Relaxed structures from a DFT study of Ta(NtBu)(NEt2)3 adsorbed on bare α-Al2O3(0001)

They can include metastable forms and reference structures, such as a clean host or a free molecule. Learned potentials proposed many of the starting structures, and made any amorphous part.

A slab (Al56C16H39N4O84Ta), relaxed in r2SCAN+rVV10 with the first 35 atoms held:
200
Lattice="12.5758 0 0 -6.2879 10.891 0 0 0 31" pbc="T T F"
Al 0.001 0 5
Al 8.085 1.556 5
Al 3.594 3.112 5
Al -0.897 4.668 5
Al 7.187 6.224 5
Al 2.696 7.78 5
Al -1.796 9.335 5
O 11.002 0.59 5.137
O 1.299 1.069 5.137
O 3.871 1.453 5.137
O 6.511 2.146 5.137
O 9.383 2.625 5.137
O -0.621 3.009 5.137
O 2.019 3.702 5.137
O 4.892 4.181 5.137
O 7.464 4.565 5.137
O -2.472 5.258 5.137
O 0.401 5.737 5.137
O 2.972 6.121 5.137
O 5.612 6.814 5.137
O -4.091 7.293 5.137
O -1.519 7.677 5.137
O 1.121 8.369 5.137
O 3.994 8.848 5.137
O 6.565 9.233 5.137
O -3.37 9.925 5.137
O -0.498 10.404 5.137
O 2.074 10.789 5.137
Al 5.391 1.038 6.002
Al 0.899 2.594 6.002
Al 8.984 4.149 6.002
Al 4.492 5.705 6.002
Al 0.001 7.261 6.002
Al -4.49 8.817 6.002
Al 3.594 10.373 6.002
Al 2.696 0.518 6.283
Al 10.78 2.078 6.282
Al 6.289 3.634 6.287
Al 1.798 5.185 6.282
Al -2.695 6.743 6.285
Al 5.394 8.294 6.285
Al 0.897 9.855 6.28
O 4.286 0.064 7.271
O 6.804 0.562 7.289
O 9.592 0.932 7.283
O -0.223 1.609 7.289
O 2.3 2.113 7.279
O 5.107 2.486 7.276
O 7.868 3.178 7.282
O 10.385 3.67 7.281
O 0.605 4.041 7.281
O 3.376 4.732 7.275
O 5.891 5.24 7.288
O 8.699 5.605 7.286
O -1.111 6.285 7.277
O 1.395 6.783 7.272
O 4.208 7.168 7.291
O 6.975 7.842 7.282
O -3.089 8.333 7.284
O -0.288 8.716 7.278
O 2.479 9.396 7.279
O 4.992 9.9 7.282
O -4.779 10.266 7.283
Al 8.089 1.572 8.186
Al 3.6 3.116 8.168
Al -0.905 4.669 8.176
Al 7.193 6.228 8.183
Al 2.68 7.769 8.17
Al -1.798 9.339 8.166
Al -6.282 10.878 8.178
Al 3.585 10.377 8.538
Al 5.399 1.038 8.574
Al 0.896 2.587 8.573
Al 8.98 4.157 8.604
Al 4.5 5.709 8.615
Al -0.005 7.258 8.574
Al -4.484 8.812 8.616
O 2.971 6.347 9.444
O -3.169 9.821 9.437
O 8.405 0.086 9.509
O 11.138 0.441 9.525
O 1.1 0.962 9.468
O 3.894 1.65 9.477
O 6.686 2.029 9.491
O 9.196 2.526 9.469
O -0.607 3.203 9.488
O 2.187 3.579 9.462
O 4.713 4.073 9.45
O 7.462 4.785 9.469
O -2.289 5.151 9.471
O 0.216 5.646 9.482
O 5.816 6.738 9.5
O 8.273 7.205 9.516
O -1.502 7.874 9.475
O 1.285 8.25 9.472
O 3.8 8.791 9.487
O 6.561 9.413 9.479
O -0.671 10.318 9.48
Al 5.354 8.292 10.428
Al 2.696 0.492 10.453
Al 10.774 2.083 10.496
Al 6.287 3.666 10.483
Al 1.816 5.183 10.455
Al -2.713 6.745 10.483
Al 0.898 9.844 10.489
Al 3.605 3.126 10.742
Al -1.813 9.324 10.735
Al 8.088 1.583 10.777
Al -0.906 4.669 10.757
Al 7.186 6.227 10.782
Al 2.705 7.752 10.757
Al -6.257 10.85 10.77
Al 3.603 10.374 11.417
O 6.972 0.451 11.622
O 9.61 1.146 11.625
O -0.387 1.496 11.627
O 2.481 1.995 11.592
O 5.117 2.707 11.624
O 7.693 3.107 11.628
O -2.02 3.562 11.625
O 0.625 4.248 11.613
O 3.206 4.651 11.564
O 6.046 5.138 11.615
O 8.711 5.792 11.613
O -1.305 6.183 11.643
O 1.576 6.664 11.611
O 4.252 7.331 11.565
O -2.925 8.222 11.584
O -0.285 8.92 11.614
O 2.308 9.287 11.606
O 5.182 9.737 11.621
O -4.741 10.416 11.563
O -2.196 10.85 11.615
Al 5.391 1.04 11.66
Al 0.903 2.584 11.692
Al -0.003 7.259 11.687
Al 8.995 4.153 11.934
O 6.848 7.662 12.004
Al 4.471 5.688 12.09
Al -4.384 8.863 12.207
H 1.876 5.18 13.461
H 2.729 0.598 13.572
H -1.755 9.503 13.639
H 8.526 3.789 13.841
H -2.868 5.221 13.765
H 3.116 7.376 13.822
N 4.577 5.882 13.975
H 4.721 9.392 13.989
Ta 6.443 7.226 14.106
N -4.454 8.893 14.081
H -5.869 10.398 14.054
H 3.942 3.868 14.156
H 5.67 4.118 14.218
C 9.235 4.448 14.382
C 2.057 5.624 14.436
H -3.059 7.409 14.364
C 2.221 0.523 14.532
C 3.304 6.505 14.454
H 1.582 1.408 14.638
C 4.721 4.524 14.569
C -4.96 10.174 14.615
H 1.199 6.262 14.672
C -1.948 9.19 14.664
H 10.017 3.793 14.77
C -3.25 8.398 14.78
N 7.468 6.058 14.974
H -1.123 8.534 14.965
C 4.594 9.279 15.077
H 2.083 4.835 15.188
H 3.581 8.891 15.21
H 10.128 0.37 15.254
H 2.952 0.567 15.338
H -1.914 10.062 15.312
C 8.414 5.093 15.514
H 3.463 6.869 15.472
N 5.567 8.266 15.538
H 11.848 0.298 15.622
H 6.993 3.438 15.621
H -5.251 10.016 15.658
C 4.617 10.66 15.732
H -3.504 8.263 15.837
H -2.444 6.363 16.044
C 4.635 4.506 16.087
C 7.71 3.95 16.259
H 3.641 4.78 16.439
H 4.849 3.505 16.465
H 5.353 5.2 16.521
C -3.188 5.73 16.521
H 8.462 3.224 16.576
H 4.381 10.602 16.796
C 5.758 8.204 16.983
H 7.198 4.318 17.146
H -2.661 4.936 17.054
H 6.523 7.451 17.176
H 8.838 6.326 17.25
H 6.16 9.164 17.338
H 4.129 6.881 17.552
H 3.697 8.592 17.587
C 4.5 7.879 17.783
H 4.725 7.919 18.85

A slab (Al56C16H39N4O84Ta), relaxed in r2SCAN+rVV10 with the first 35 atoms held:
200
Lattice="12.5758 0 0 -6.2879 10.891 0 0 0 31" pbc="T T F"
Al 0.001 0 5
Al 8.085 1.556 5
Al 3.594 3.112 5
Al -0.897 4.668 5
Al 7.187 6.224 5
Al 2.696 7.78 5
Al -1.796 9.335 5
O 11.002 0.59 5.137
O 1.299 1.069 5.137
O 3.871 1.453 5.137
O 6.511 2.146 5.137
O 9.383 2.625 5.137
O -0.621 3.009 5.137
O 2.019 3.702 5.137
O 4.892 4.181 5.137
O 7.464 4.565 5.137
O -2.472 5.258 5.137
O 0.401 5.737 5.137
O 2.972 6.121 5.137
O 5.612 6.814 5.137
O -4.091 7.293 5.137
O -1.519 7.677 5.137
O 1.121 8.369 5.137
O 3.994 8.848 5.137
O 6.565 9.233 5.137
O -3.37 9.925 5.137
O -0.498 10.404 5.137
O 2.074 10.789 5.137
Al 5.391 1.038 6.002
Al 0.899 2.594 6.002
Al 8.984 4.149 6.002
Al 4.492 5.705 6.002
Al 0.001 7.261 6.002
Al -4.49 8.817 6.002
Al 3.594 10.373 6.002
Al 2.691 0.519 6.283
Al 10.779 2.075 6.286
Al 6.294 3.634 6.283
Al 1.797 5.189 6.283
Al -2.697 6.739 6.286
Al 5.39 8.299 6.287
Al 0.903 9.851 6.283
O 4.279 0.057 7.287
O 6.791 0.564 7.279
O 9.6 0.93 7.272
O -0.205 1.62 7.278
O 2.313 2.115 7.292
O 5.096 2.49 7.281
O 7.863 3.162 7.293
O 10.386 3.668 7.281
O 0.615 4.048 7.281
O 3.374 4.731 7.279
O 5.889 5.228 7.276
O 8.693 5.599 7.279
O -1.107 6.296 7.277
O 1.404 6.793 7.281
O 4.205 7.152 7.275
O 6.97 7.837 7.287
O -3.093 8.337 7.283
O -0.294 8.73 7.298
O 2.477 9.399 7.278
O 4.999 9.896 7.283
O -4.779 10.269 7.283
Al -0.002 0.006 8.177
Al 8.109 1.54 8.182
Al 3.594 3.133 8.189
Al -0.9 4.674 8.171
Al 7.185 6.21 8.183
Al 2.704 7.786 8.174
Al -1.819 9.326 8.195
Al 5.394 1.042 8.503
Al 0.899 2.592 8.577
Al 8.983 4.143 8.619
Al 4.494 5.713 8.576
Al 0.006 7.272 8.58
Al -4.505 8.808 8.582
Al 3.603 10.369 8.618
O -2.278 5.156 9.444
O 3.812 8.729 9.447
O 8.386 0.122 9.472
O 11.176 0.498 9.473
O 1.115 0.981 9.487
O 3.929 1.628 9.515
O 6.635 2.003 9.513
O 9.193 2.5 9.474
O -0.598 3.216 9.478
O 2.197 3.575 9.487
O 4.699 4.102 9.477
O 7.455 4.773 9.459
O 0.225 5.658 9.478
O 2.99 6.322 9.484
O 5.775 6.694 9.497
O 8.298 7.197 9.488
O -1.498 7.902 9.492
O 1.291 8.266 9.485
O 6.571 9.439 9.483
O -3.211 9.794 9.482
O -0.679 10.389 9.542
Al 2.673 0.499 10.508
Al 10.761 2.084 10.492
Al 6.314 3.64 10.5
Al 1.798 5.198 10.479
Al -2.706 6.708 10.48
Al 5.373 8.316 10.49
Al 0.956 9.867 10.515
Al -0.92 4.663 10.744
Al 8.123 1.555 10.78
Al 3.601 3.119 10.785
Al 7.207 6.2 10.771
Al 2.712 7.814 10.751
Al -1.803 9.319 10.803
Al 6.239 10.889 10.753
Al 5.393 1.014 11.169
O 6.97 0.457 11.602
O -0.415 1.535 11.619
O 2.465 2.006 11.623
O 5.134 2.672 11.571
O 7.719 3.09 11.608
O -2.037 3.565 11.587
O 0.613 4.269 11.618
O 3.191 4.638 11.634
O 6.072 5.11 11.643
O 8.723 5.753 11.605
O -1.291 6.194 11.606
O 1.599 6.685 11.62
O 4.216 7.372 11.632
O 6.781 7.735 11.632
O -2.927 8.204 11.643
O -0.262 8.921 11.636
O 2.34 9.333 11.601
O 5.116 9.8 11.606
O -4.804 10.471 11.63
O -2.201 10.865 11.597
Al 0.89 2.605 11.669
Al 4.495 5.709 11.661
Al 0.017 7.259 11.683
Al -4.501 8.812 11.713
O 9.583 1.163 11.778
Al 9.003 4.127 12.136
Al 3.59 10.366 12.192
H 6.459 2.081 13.35
H -0.039 0.138 13.473
H -2.487 6.412 13.572
H 3.057 7.793 13.637
H 5.66 0.624 13.908
H 4.221 2.628 13.934
H 6.925 4.099 13.958
N 9.01 3.871 14.061
H -1.486 4.102 14.132
H 7.793 5.599 14.053
H 1.486 9.772 14.081
N 3.452 10.517 14.108
C 6.05 1.594 14.239
C 12.171 0.25 14.488
Ta 8.951 1.691 14.523
C 7.754 4.587 14.472
H 5.052 9.185 14.465
H -0.69 1.294 14.641
C -2.305 6.04 14.578
C 2.732 8.112 14.626
C -2.351 4.518 14.659
C 2.398 9.598 14.657
C 4.905 2.452 14.765
C 4.742 10.187 14.78
H -1.305 6.365 14.88
H 1.829 7.549 14.877
H 5.252 3.417 15.137
H 0.424 0.034 15.166
N 7.156 1.382 15.191
H -3.016 6.508 15.262
H 3.496 7.844 15.357
H 4.35 1.961 15.566
H -2.273 4.211 15.703
H 2.208 9.892 15.697
H 4.545 10.147 15.855
C 7.488 4.676 15.963
H -1.386 10.765 15.991
N 9.739 1.78 16.094
H 6.547 5.208 16.124
H 0.057 9.761 16.076
H 7.405 3.69 16.418
C 6.715 0.969 16.522
H 8.268 5.23 16.485
C -0.451 10.612 16.529
H -0.192 1.555 16.823
H -0.674 3.255 16.771
H 6.163 1.795 16.99
H 7.606 0.798 17.122
C -0.783 2.32 17.323
C 10.32 1.901 17.416
H -0.697 10.354 17.561
H 9.626 3.937 17.747
H 4.566 10.695 17.705
H 9.212 0.201 18.228
C 10.238 0.568 18.176
C 9.549 2.958 18.219
H -0.38 2.466 18.327
H 8.493 2.696 18.295
H 10.599 0.71 19.197
H 9.963 3.028 19.227

The free adsorbate (C16H39N4Ta), relaxed in r2SCAN+rVV10:
60
C16H39N4Ta
Ta -0.06 0.19 0.065
C 3.385 -1.282 1.44
C 2.069 -1.987 1.09
C 2.315 -3.024 -0.013
C 1.522 -2.689 2.338
N 1.118 -1.018 0.626
H 3.798 -0.786 0.559
H 4.123 -1.996 1.813
H 3.211 -0.526 2.208
H 3.052 -3.766 0.307
H 2.684 -2.535 -0.916
H 1.386 -3.542 -0.257
H 0.562 -3.159 2.118
H 1.374 -1.967 3.143
H 2.214 -3.458 2.688
C 3.156 1.062 -1.773
C 2.349 1.946 -0.826
N 0.915 1.676 -0.841
C 0.119 2.575 -1.664
C 0.43 2.54 -3.156
H 2.875 1.22 -2.814
H 2.975 0.013 -1.531
H 4.226 1.261 -1.67
H 2.517 3.005 -1.064
H 2.723 1.794 0.191
H 0.219 3.608 -1.293
H -0.942 2.316 -1.531
H 1.439 2.902 -3.357
H -0.267 3.176 -3.706
H 0.349 1.52 -3.538
C -2.872 0.305 -2.853
C -2.636 -0.138 -1.412
N -1.323 -0.732 -1.181
C -1.186 -2.095 -1.686
C -1.737 -3.143 -0.726
H -3.865 0.746 -2.962
H -2.806 -0.536 -3.545
H -2.129 1.044 -3.157
H -3.429 -0.836 -1.107
H -2.751 0.73 -0.75
H -1.687 -2.184 -2.658
H -0.128 -2.292 -1.866
H -2.795 -2.975 -0.512
H -1.635 -4.149 -1.142
H -1.189 -3.1 0.218
C -2.581 -0.484 3.007
C -1.247 0.255 2.936
N -1.04 0.906 1.648
C -1.635 2.237 1.56
C -0.753 3.327 2.16
H -2.725 -0.938 3.99
H -2.611 -1.272 2.252
H -3.419 0.191 2.823
H -0.434 -0.454 3.099
H -1.19 0.996 3.745
H -1.83 2.487 0.509
H -2.621 2.236 2.045
H -1.238 4.304 2.095
H -0.538 3.125 3.21
H 0.196 3.37 1.621
